Relaxed crystal structures

KHg5Br11 (C2/m), relaxed in r2SCAN+D3:
{"group": "C2/m", "cell": {"a": 12.13, "b": 14.93, "c": 6.761, "beta": 117.94}, "sites": [["K", "2a", 0, 0, 0], ["Hg", "2b", 0, 0.5, 0], ["Hg", "8j", 0.185, 0.1664, 0.6837], ["Br", "2c", 0, 0, 0.5], ["Br", "4i", 0.3538, 0, 0.5974], ["Br", "8j", 0.0761, 0.2198, 0.2925], ["Br", "8j", 0.2045, 0.377, 0.9195]]}

Hg3Te2Br2 (I213), relaxed in r2SCAN+D3:
{"group": "I2_13", "cell": {"a": 9.61}, "sites": [["Hg", "12b", 0.3087, 0, 0.25], ["Te", "8a", 0.2781, 0.2781, 0.2781], ["Br", "8a", 0.0177, 0.0177, 0.0177]]}

Hg2As3Br (C2/c), relaxed in r2SCAN+D3:
{"group": "C2/c", "cell": {"a": 8.126, "b": 9.319, "c": 8.173, "beta": 99.13}, "sites": [["Hg", "8f", 0.2786, 0.1317, 0.3455], ["As", "8f", 0.1289, 0.9387, 0.4851], ["As", "4e", 0, 0.7951, 0.25], ["Br", "4e", 0, 0.3653, 0.25]]}

K4HgP2 (R-3m), relaxed in r2SCAN+D3:
{"group": "R-3m", "cell": {"a": 5.595, "c": 26.929}, "sites": [["Hg", "3a", 0, 0, 0], ["P", "6c", 0, 0, 0.0886], ["K", "6c", 0, 0, 0.2072], ["K", "6c", 0, 0, 0.3897]]}

HgIBr (P42mc), relaxed in r2SCAN+D3:
{"group": "P4_2mc", "cell": {"a": 4.327, "c": 11.8}, "sites": [["Hg", "2c", 0, 0.5, 0], ["I", "2a", 0, 0, 0.1497], ["Br", "2b", 0.5, 0.5, 0.8653]]}

Hg2I3Br (Pmm2), relaxed in r2SCAN+D3:
{"group": "Pmm2", "cell": {"a": 4.34, "b": 4.419, "c": 12.141}, "sites": [["Hg", "1b", 0, 0.5, 0], ["Hg", "1c", 0.5, 0, 0.5175], ["I", "1a", 0, 0, 0.1424], ["I", "1a", 0, 0, 0.6646], ["I", "1d", 0.5, 0.5, 0.372], ["Br", "1d", 0.5, 0.5, 0.8705]]}

HgIBr (Pmmn), relaxed in r2SCAN+D3:
{"group": "Pmmn", "origin": 2, "cell": {"a": 4.26, "b": 4.424, "c": 11.701}, "sites": [["Hg", "2a", 0.25, 0.25, 0.2684], ["I", "2b", 0.25, 0.75, 0.1203], ["Br", "2b", 0.25, 0.75, 0.5949]]}

K2PtBr6 (Fm-3m), relaxed in r2SCAN+D3:
{"group": "Fm-3m", "cell": {"a": 10.246}, "sites": [["Pt", "4a", 0, 0, 0], ["K", "8c", 0.25, 0.25, 0.25], ["Br", "24e", 0.2419, 0, 0]]}

K2PtBr6 (P21/c), relaxed in r2SCAN+D3:
{"group": "P2_1/n", "cell": {"a": 7.113, "b": 7.136, "c": 10.55, "beta": 90.79}, "sites": [["Pt", "2a", 0, 0, 0], ["K", "4e", 0.5154, -0.0353, 0.2494], ["Br", "4e", 0.0366, -0.0088, 0.2345], ["Br", "4e", 0.2045, 0.2818, -0.0111], ["Br", "4e", 0.2807, -0.2049, -0.0193]]}

Hg4I7Br (Pmm2), relaxed in r2SCAN+D3:
{"group": "Pmm2", "cell": {"a": 4.374, "b": 8.826, "c": 12.427}, "sites": [["Hg", "1a", 0, 0, 0.001], ["Hg", "1b", 0, 0.5, 0.0002], ["Hg", "2h", 0.5, 0.2482, 0.5074], ["I", "2g", 0, 0.2497, 0.1412], ["I", "2g", 0, 0.2442, 0.6504], ["I", "1c", 0.5, 0, 0.3637], ["I", "1d", 0.5, 0.5, 0.3668], ["I", "1d", 0.5, 0.5, 0.8582], ["Br", "1c", 0.5, 0, 0.8742]]}
